Relaxed crystal structures

Ca2BeGe2O7 (P-421m), relaxed in r2SCAN:
{"group": "P-42_1m", "cell": {"a": 7.56, "c": 5.15}, "sites": [["Ca", "4e", 0.163, 0.663, 0.4832], ["Ge", "4e", 0.348, 0.848, 0.0293], ["Be", "2a", 0, 0, 0], ["O", "2c", 0, 0.5, 0.82], ["O", "4e", 0.3606, 0.8606, 0.6952], ["O", "8f", 0.0913, 0.1516, 0.8152]]}

Ca2GeB2O7 (P-421m), relaxed in r2SCAN:
{"group": "P-42_1m", "cell": {"a": 7.247, "c": 4.814}, "sites": [["Ca", "4e", 0.1595, 0.6595, 0.4907], ["B", "4e", 0.3687, 0.8687, 0.0459], ["Ge", "2a", 0, 0, 0], ["O", "2c", 0, 0.5, 0.838], ["O", "4e", 0.355, 0.855, 0.76], ["O", "8f", 0.0792, 0.1851, 0.7978]]}

Sr2BeGe2O7 (P-421m), relaxed in r2SCAN:
{"group": "P-42_1m", "cell": {"a": 7.732, "c": 5.377}, "sites": [["Sr", "4e", 0.1643, 0.6643, 0.4885], ["Ge", "4e", 0.35, 0.85, 0.0285], ["Be", "2a", 0, 0, 0], ["O", "2c", 0, 0.5, 0.8325], ["O", "4e", 0.3616, 0.8616, 0.7088], ["O", "8f", 0.0848, 0.1571, 0.8261]]}
